Relaxed structures from a DFT study of interstitial H at the Lomer edge dislocation in Ge (Fd-3m)

They can include metastable forms and reference structures, such as a clean host or a free molecule. Learned potentials proposed many of the starting structures, and made any amorphous part.

The defect in the dipole's cell (Ge560H, charge +1), relaxed in r2SCAN:
561
Lattice="19.962 -20.1924 -2.0262 19.9653 20.1924 1.9898 0 0 16.0607" pbc="T T T"
Ge 20.048 -18.035 -0.018
Ge 22.153 -16.592 -0.021
Ge 18.174 -16.545 -0.019
Ge 20.487 -12.271 -0.019
Ge 24.496 -12.276 -0.023
Ge 16.584 -12.209 -0.016
Ge 12.657 -12.084 -0.015
Ge 26.566 -10.857 -0.023
Ge 10.644 -10.761 -0.012
Ge 14.66 -10.763 -0.016
Ge 18.557 -10.792 -0.017
Ge 22.496 -10.822 -0.022
Ge 8.647 -6.773 -0.009
Ge 12.641 -6.772 -0.013
Ge 16.516 -6.609 -0.015
Ge 20.39 -6.493 -0.02
Ge 24.419 -6.457 -0.024
Ge 28.497 -6.384 0.01
Ge 32.721 -6.384 0.008
Ge 10.643 -5.475 -0.01
Ge 6.784 -5.265 -0.009
Ge 14.505 -5.265 -0.013
Ge 18.352 -5.057 -0.018
Ge 22.329 -5.034 -0.02
Ge 26.387 -4.953 -0.017
Ge 34.829 -4.953 -0.023
Ge 9.399 -1.312 -0.01
Ge 11.89 -1.313 -0.01
Ge 5.637 -0.823 -0.004
Ge 15.651 -0.822 -0.015
Ge 1.607 -0.747 -0.002
Ge 19.682 -0.747 -0.018
Ge 23.721 -0.693 -0.02
Ge 37.497 -0.691 -0.035
Ge 27.822 -0.532 -0.024
Ge 33.397 -0.531 -0.031
Ge 30.608 -5.019 0.317
Ge 19.686 -19.443 1.99
Ge 22.332 -15.158 1.987
Ge 18.355 -15.129 1.989
Ge 20.394 -13.697 1.988
Ge 24.423 -13.742 1.986
Ge 16.517 -13.579 1.991
Ge 10.644 -9.425 1.995
Ge 14.66 -9.423 1.992
Ge 18.556 -9.398 1.991
Ge 22.494 -9.371 1.986
Ge 26.549 -9.37 1.997
Ge 30.608 -9.359 1.995
Ge 8.631 -8.102 1.998
Ge 12.656 -8.101 1.994
Ge 16.585 -7.978 1.992
Ge 20.484 -7.92 1.989
Ge 24.495 -7.923 1.988
Ge 28.565 -7.873 2.025
Ge 10.644 -4.174 1.997
Ge 6.872 -3.905 1.999
Ge 14.418 -3.905 1.995
Ge 18.168 -3.641 1.99
Ge 22.147 -3.602 1.987
Ge 26.253 -3.498 1.992
Ge 34.966 -3.498 1.986
Ge 8.873 -2.598 1.998
Ge 12.416 -2.6 1.997
Ge 5.194 -2.22 2.003
Ge 16.095 -2.219 1.992
Ge 20.043 -2.154 1.99
Ge 24.059 -2.109 1.988
Ge 37.158 -2.108 1.973
Ge 28.211 -1.965 1.979
Ge 33.006 -1.965 1.972
Ge 8.274 1.969 2.002
Ge 13.016 1.968 1.996
Ge 4.105 2.111 2.006
Ge 17.185 2.111 1.991
Ge 21.206 2.157 1.988
Ge 25.152 2.228 1.984
Ge 36.065 2.23 1.973
Ge 28.836 2.609 1.979
Ge 32.382 2.607 1.978
Ge 10.644 3.236 2
Ge 6.303 3.493 2.003
Ge 14.986 3.493 1.996
Ge 19.099 3.601 1.991
Ge 23.078 3.647 1.986
Ge 26.832 3.911 1.979
Ge 34.384 3.911 1.975
Ge 30.609 4.181 1.976
Ge 8.617 7.818 2.004
Ge 12.674 7.818 2.001
Ge 16.758 7.916 1.995
Ge 20.768 7.922 1.988
Ge 24.668 7.983 1.982
Ge 28.597 8.107 1.978
Ge 10.645 9.321 2.006
Ge 14.686 9.336 1.998
Ge 18.756 9.37 1.992
Ge 22.695 9.402 1.984
Ge 26.592 9.428 1.981
Ge 24.738 13.584 1.982
Ge 16.836 13.735 1.993
Ge 20.864 13.7 1.989
Ge 22.901 15.135 1.986
Ge 18.924 15.159 1.991
Ge 30.61 -3.205 2.056
Ge 20.048 -18.035 3.997
Ge 22.153 -16.592 3.994
Ge 18.173 -16.546 3.995
Ge 20.486 -12.27 3.996
Ge 24.492 -12.281 3.997
Ge 16.584 -12.209 3.999
Ge 12.657 -12.083 3.999
Ge 26.561 -10.865 4.004
Ge 10.644 -10.76 4.002
Ge 14.661 -10.761 3.999
Ge 18.557 -10.792 3.998
Ge 22.496 -10.822 3.994
Ge 8.647 -6.773 4.006
Ge 12.641 -6.772 4.002
Ge 16.516 -6.609 4
Ge 20.389 -6.493 3.996
Ge 24.42 -6.457 3.995
Ge 28.547 -6.318 4.007
Ge 32.67 -6.318 4.004
Ge 10.643 -5.475 4.005
Ge 6.784 -5.265 4.006
Ge 14.505 -5.265 4.003
Ge 18.351 -5.057 3.998
Ge 22.329 -5.035 3.996
Ge 26.392 -4.962 3.998
Ge 34.825 -4.962 3.991
Ge 30.608 -4.795 4.023
Ge 9.399 -1.312 4.005
Ge 11.89 -1.312 4.005
Ge 5.637 -0.823 4.011
Ge 15.651 -0.822 4
Ge 1.607 -0.747 4.013
Ge 19.683 -0.747 3.998
Ge 23.722 -0.692 3.996
Ge 37.496 -0.69 3.981
Ge 27.825 -0.545 3.987
Ge 33.394 -0.544 3.98
Ge 7.865 0.554 4.01
Ge 13.423 0.554 4.003
Ge 3.762 0.693 4.013
Ge 17.526 0.695 3.999
Ge 21.565 0.749 3.995
Ge 25.594 0.828 3.988
Ge 35.624 0.83 3.977
Ge 29.362 1.317 3.984
Ge 31.855 1.317 3.983
Ge 10.645 4.77 4.009
Ge 6.433 4.954 4.011
Ge 14.857 4.954 4.004
Ge 18.922 5.035 3.999
Ge 22.899 5.063 3.993
Ge 26.747 5.271 3.987
Ge 34.471 5.271 3.982
Ge 30.61 5.482 3.984
Ge 8.592 6.301 4.012
Ge 12.697 6.301 4.009
Ge 16.828 6.45 4.003
Ge 20.859 6.496 3.996
Ge 24.735 6.614 3.989
Ge 28.611 6.778 3.986
Ge 32.607 6.779 3.982
Ge 14.705 10.822 4.018
Ge 18.76 10.821 4
Ge 22.697 10.795 3.992
Ge 26.593 10.768 3.988
Ge 24.669 12.214 3.99
Ge 12.688 12.319 4.049
Ge 16.758 12.27 4.004
Ge 20.768 12.273 3.996
Ge 19.108 16.591 3.999
Ge 23.087 16.551 3.995
Ge 21.211 18.038 3.995
Ge 19.687 -19.443 6.004
Ge 22.331 -15.16 6.004
Ge 18.356 -15.127 6.001
Ge 20.394 -13.696 6.002
Ge 24.421 -13.744 6.004
Ge 16.517 -13.579 6.006
Ge 10.644 -9.426 6.011
Ge 14.66 -9.423 6.007
Ge 18.556 -9.398 6.006
Ge 22.495 -9.371 6.002
Ge 26.564 -9.351 6.004
Ge 30.608 -9.342 6.004
Ge 8.631 -8.102 6.013
Ge 12.656 -8.101 6.01
Ge 16.585 -7.979 6.008
Ge 20.485 -7.92 6.004
Ge 24.496 -7.924 6.002
Ge 28.579 -7.838 6.01
Ge 10.644 -4.174 6.012
Ge 6.872 -3.904 6.014
Ge 14.419 -3.905 6.01
Ge 18.168 -3.641 6.005
Ge 22.149 -3.6 6.002
Ge 26.262 -3.493 5.999
Ge 34.956 -3.493 5.993
Ge 30.61 -3.229 6.003
Ge 8.873 -2.599 6.013
Ge 12.416 -2.601 6.012
Ge 5.194 -2.22 6.018
Ge 16.095 -2.219 6.007
Ge 20.044 -2.154 6.005
Ge 24.064 -2.111 6.002
Ge 37.153 -2.11 5.987
Ge 28.231 -1.968 5.991
Ge 32.986 -1.967 5.984
Ge 8.274 1.968 6.018
Ge 13.015 1.968 6.011
Ge 4.105 2.111 6.021
Ge 17.185 2.111 6.006
Ge 21.205 2.157 6.002
Ge 25.153 2.227 5.995
Ge 36.065 2.228 5.984
Ge 28.836 2.607 5.991
Ge 32.382 2.605 5.99
Ge 10.644 3.235 6.016
Ge 6.303 3.493 6.019
Ge 14.986 3.493 6.012
Ge 19.099 3.601 6.006
Ge 23.079 3.646 6
Ge 26.833 3.91 5.993
Ge 34.384 3.91 5.989
Ge 30.609 4.179 5.989
Ge 8.617 7.816 6.022
Ge 12.675 7.816 6.02
Ge 16.762 7.911 6.015
Ge 20.768 7.923 6.002
Ge 24.668 7.984 5.997
Ge 28.597 8.109 5.993
Ge 10.645 9.319 6.029
Ge 14.691 9.327 6.025
Ge 18.756 9.37 6.008
Ge 22.695 9.402 5.999
Ge 26.592 9.43 5.996
Ge 24.738 13.584 5.998
Ge 16.836 13.735 6.012
Ge 20.864 13.7 6.004
Ge 22.902 15.135 6.002
Ge 18.924 15.158 6.006
Ge 20.048 -18.035 8.011
Ge 22.152 -16.593 8.01
Ge 18.178 -16.541 8.008
Ge 20.486 -12.271 8.011
Ge 24.496 -12.275 8.01
Ge 16.585 -12.209 8.014
Ge 12.657 -12.084 8.015
Ge 26.566 -10.854 8.011
Ge 10.644 -10.761 8.018
Ge 14.66 -10.763 8.015
Ge 18.557 -10.792 8.013
Ge 22.496 -10.823 8.009
Ge 8.647 -6.773 8.021
Ge 12.641 -6.772 8.017
Ge 16.516 -6.609 8.015
Ge 20.39 -6.492 8.01
Ge 24.421 -6.454 8.007
Ge 28.553 -6.309 8.011
Ge 32.665 -6.309 8.009
Ge 10.643 -5.474 8.02
Ge 6.784 -5.265 8.022
Ge 14.505 -5.265 8.018
Ge 18.351 -5.057 8.012
Ge 22.33 -5.035 8.009
Ge 26.394 -4.959 8.005
Ge 34.822 -4.959 7.998
Ge 30.608 -4.78 7.991
Ge 9.399 -1.312 8.021
Ge 11.89 -1.313 8.02
Ge 5.638 -0.823 8.026
Ge 15.651 -0.822 8.015
Ge 1.607 -0.746 8.028
Ge 19.682 -0.746 8.012
Ge 23.721 -0.691 8.007
Ge 37.497 -0.689 7.992
Ge 27.822 -0.543 7.991
Ge 33.397 -0.542 7.984
Ge 7.865 0.553 8.025
Ge 13.423 0.554 8.018
Ge 3.762 0.693 8.028
Ge 17.526 0.694 8.014
Ge 21.565 0.749 8.009
Ge 25.593 0.829 8.001
Ge 35.626 0.831 7.989
Ge 29.362 1.318 7.998
Ge 31.855 1.317 7.997
Ge 10.645 4.77 8.025
Ge 6.433 4.954 8.027
Ge 14.857 4.953 8.021
Ge 18.923 5.033 8.015
Ge 22.897 5.065 8.005
Ge 26.747 5.272 8
Ge 34.47 5.272 7.995
Ge 30.61 5.484 7.994
Ge 8.592 6.3 8.029
Ge 12.697 6.3 8.026
Ge 16.83 6.447 8.021
Ge 20.859 6.497 8.01
Ge 24.734 6.614 8.003
Ge 28.611 6.779 7.999
Ge 32.607 6.78 7.996
Ge 14.691 10.842 8.025
Ge 18.76 10.821 8.015
Ge 22.697 10.796 8.007
Ge 26.593 10.768 8.004
Ge 24.669 12.214 8.006
Ge 16.757 12.269 8.019
Ge 20.767 12.273 8.011
Ge 12.674 12.355 8.034
Ge 19.105 16.593 8.014
Ge 23.086 16.552 8.01
Ge 21.209 18.038 8.01
Ge 19.689 -19.443 10.019
Ge 22.332 -15.158 10.018
Ge 18.356 -15.128 10.019
Ge 20.394 -13.697 10.018
Ge 24.423 -13.741 10.016
Ge 16.517 -13.579 10.022
Ge 10.644 -9.426 10.026
Ge 14.66 -9.424 10.023
Ge 18.557 -9.398 10.021
Ge 22.495 -9.37 10.016
Ge 26.566 -9.347 10.016
Ge 30.608 -9.339 10.016
Ge 8.631 -8.103 10.028
Ge 12.656 -8.101 10.025
Ge 16.585 -7.979 10.022
Ge 20.485 -7.919 10.018
Ge 24.497 -7.922 10.013
Ge 28.582 -7.832 10.016
Ge 10.644 -4.174 10.027
Ge 6.872 -3.904 10.029
Ge 14.418 -3.905 10.025
Ge 18.168 -3.641 10.019
Ge 22.148 -3.6 10.015
Ge 26.258 -3.492 10.007
Ge 34.96 -3.492 10
Ge 30.61 -3.213 9.971
Ge 8.873 -2.599 10.028
Ge 12.416 -2.601 10.027
Ge 5.194 -2.22 10.033
Ge 16.095 -2.219 10.022
Ge 20.043 -2.154 10.019
Ge 24.061 -2.109 10.014
Ge 37.155 -2.108 9.999
Ge 28.221 -1.96 9.994
Ge 32.996 -1.96 9.987
Ge 8.274 1.968 10.033
Ge 13.015 1.968 10.026
Ge 4.106 2.111 10.036
Ge 17.185 2.111 10.021
Ge 21.205 2.156 10.017
Ge 25.147 2.235 10.001
Ge 36.072 2.236 9.99
Ge 28.837 2.613 10.001
Ge 32.38 2.612 10
Ge 10.644 3.235 10.031
Ge 6.303 3.492 10.034
Ge 14.986 3.492 10.027
Ge 19.1 3.6 10.022
Ge 23.075 3.651 10.013
Ge 26.831 3.912 10.006
Ge 34.385 3.912 10.002
Ge 30.609 4.186 10.001
Ge 8.619 7.822 10.035
Ge 12.673 7.822 10.032
Ge 16.757 7.917 10.027
Ge 20.768 7.922 10.018
Ge 24.668 7.984 10.012
Ge 28.597 8.107 10.009
Ge 10.645 9.328 10.035
Ge 14.685 9.338 10.032
Ge 18.756 9.369 10.023
Ge 22.695 9.402 10.015
Ge 26.592 9.428 10.011
Ge 24.738 13.584 10.013
Ge 16.834 13.738 10.024
Ge 20.864 13.7 10.019
Ge 22.901 15.135 10.017
Ge 18.923 15.158 10.02
Ge 30.608 -4.784 11.948
Ge 20.048 -18.035 12.027
Ge 22.153 -16.592 12.025
Ge 18.176 -16.543 12.026
Ge 20.487 -12.27 12.027
Ge 24.496 -12.274 12.024
Ge 16.585 -12.209 12.029
Ge 12.657 -12.084 12.031
Ge 26.567 -10.854 12.022
Ge 10.644 -10.761 12.033
Ge 14.661 -10.763 12.03
Ge 18.557 -10.792 12.029
Ge 22.497 -10.822 12.023
Ge 8.647 -6.773 12.036
Ge 12.641 -6.772 12.033
Ge 16.516 -6.609 12.03
Ge 20.389 -6.493 12.025
Ge 24.418 -6.456 12.02
Ge 28.545 -6.306 12.021
Ge 32.673 -6.307 12.019
Ge 10.643 -5.474 12.035
Ge 6.784 -5.265 12.037
Ge 14.505 -5.265 12.033
Ge 18.351 -5.057 12.027
Ge 22.329 -5.034 12.023
Ge 26.388 -4.957 12.012
Ge 34.828 -4.958 12.005
Ge 9.399 -1.312 12.036
Ge 11.89 -1.313 12.035
Ge 5.638 -0.823 12.041
Ge 15.65 -0.822 12.03
Ge 1.609 -0.747 12.043
Ge 19.681 -0.747 12.027
Ge 23.718 -0.693 12.022
Ge 37.5 -0.691 12.006
Ge 27.793 -0.512 11.975
Ge 33.426 -0.511 11.968
Ge 7.865 0.553 12.04
Ge 13.423 0.554 12.033
Ge 3.763 0.693 12.043
Ge 17.525 0.695 12.029
Ge 21.563 0.749 12.025
Ge 25.573 0.846 12.009
Ge 35.645 0.848 11.998
Ge 29.36 1.324 12.008
Ge 31.857 1.324 12.006
Ge 10.645 4.771 12.039
Ge 6.434 4.955 12.041
Ge 14.857 4.955 12.034
Ge 18.921 5.035 12.029
Ge 22.898 5.064 12.022
Ge 26.747 5.272 12.015
Ge 34.471 5.271 12.011
Ge 30.61 5.482 12.012
Ge 8.592 6.302 12.04
Ge 12.696 6.302 12.038
Ge 16.828 6.451 12.034
Ge 20.859 6.496 12.026
Ge 24.734 6.614 12.019
Ge 28.611 6.777 12.016
Ge 32.607 6.779 12.012
Ge 14.689 10.845 12.037
Ge 18.759 10.821 12.03
Ge 22.697 10.796 12.022
Ge 26.593 10.767 12.019
Ge 24.669 12.214 12.02
Ge 16.757 12.27 12.03
Ge 20.767 12.273 12.026
Ge 12.671 12.36 12.04
Ge 19.107 16.593 12.027
Ge 23.087 16.552 12.025
Ge 21.21 18.038 12.025
Ge 30.608 -2.955 13.687
Ge 19.687 -19.442 14.035
Ge 22.332 -15.158 14.033
Ge 18.355 -15.128 14.035
Ge 20.394 -13.697 14.033
Ge 24.423 -13.742 14.03
Ge 16.517 -13.579 14.037
Ge 10.644 -9.426 14.041
Ge 14.66 -9.424 14.038
Ge 18.557 -9.398 14.036
Ge 22.495 -9.371 14.031
Ge 30.608 -9.353 14.031
Ge 26.562 -9.35 14.029
Ge 8.631 -8.103 14.043
Ge 12.656 -8.102 14.04
Ge 16.585 -7.979 14.038
Ge 20.485 -7.919 14.034
Ge 24.496 -7.922 14.029
Ge 28.586 -7.844 14.022
Ge 10.644 -4.174 14.043
Ge 6.872 -3.905 14.044
Ge 14.418 -3.905 14.041
Ge 18.168 -3.641 14.035
Ge 22.148 -3.602 14.031
Ge 26.255 -3.503 14.02
Ge 34.963 -3.503 14.014
Ge 8.873 -2.598 14.043
Ge 12.416 -2.6 14.043
Ge 5.194 -2.219 14.049
Ge 16.095 -2.218 14.038
Ge 20.043 -2.154 14.035
Ge 24.06 -2.108 14.032
Ge 37.156 -2.107 14.017
Ge 28.16 -1.901 13.988
Ge 33.058 -1.9 13.981
Ge 8.274 1.968 14.048
Ge 13.015 1.968 14.041
Ge 17.185 2.111 14.037
Ge 21.205 2.157 14.032
Ge 25.151 2.231 14.027
Ge 36.068 2.233 14.016
Ge 28.836 2.608 14.019
Ge 32.382 2.606 14.018
Ge 10.644 3.236 14.046
Ge 6.303 3.493 14.048
Ge 14.985 3.493 14.042
Ge 19.099 3.601 14.037
Ge 23.077 3.649 14.031
Ge 26.832 3.911 14.023
Ge 34.384 3.911 14.019
Ge 30.609 4.18 14.019
Ge 8.618 7.821 14.048
Ge 12.673 7.821 14.046
Ge 16.757 7.918 14.041
Ge 20.767 7.922 14.033
Ge 24.668 7.983 14.027
Ge 28.597 8.107 14.024
Ge 10.645 9.325 14.045
Ge 14.685 9.338 14.043
Ge 18.756 9.37 14.037
Ge 22.695 9.402 14.03
Ge 26.592 9.428 14.027
Ge 24.738 13.584 14.028
Ge 16.837 13.736 14.038
Ge 20.864 13.7 14.034
Ge 22.902 15.135 14.032
Ge 18.924 15.159 14.034
Ge 4.105 2.111 14.051
H 30.611 -4 15.019
Ge 13.423 0.554 16.048
Ge 17.526 0.695 16.044
Ge 21.564 0.75 16.04
Ge 25.587 0.834 16.036
Ge 35.632 0.836 16.024
Ge 29.363 1.326 16.03
Ge 31.855 1.325 16.029
Ge 14.857 4.955 16.049
Ge 18.922 5.035 16.044
Ge 22.898 5.064 16.039
Ge 26.747 5.271 16.032
Ge 34.47 5.271 16.027
Ge 30.61 5.48 16.028
Ge 16.829 6.45 16.048
Ge 20.859 6.496 16.042
Ge 24.735 6.613 16.034
Ge 28.612 6.777 16.031
Ge 32.606 6.778 16.028
Ge 18.759 10.821 16.045
Ge 22.697 10.795 16.037
Ge 26.593 10.767 16.035
Ge 24.669 12.214 16.036
Ge 12.667 12.348 16.046
Ge 16.757 12.271 16.046
Ge 20.767 12.273 16.041
Ge 19.107 16.591 16.043
Ge 23.087 16.551 16.04
Ge 21.21 18.039 16.04
Ge 7.865 0.554 16.055
Ge 3.762 0.694 16.059
Ge 10.645 4.771 16.054
Ge 6.434 4.955 16.056
Ge 8.592 6.302 16.055
Ge 12.696 6.302 16.053
Ge 14.692 10.842 16.051
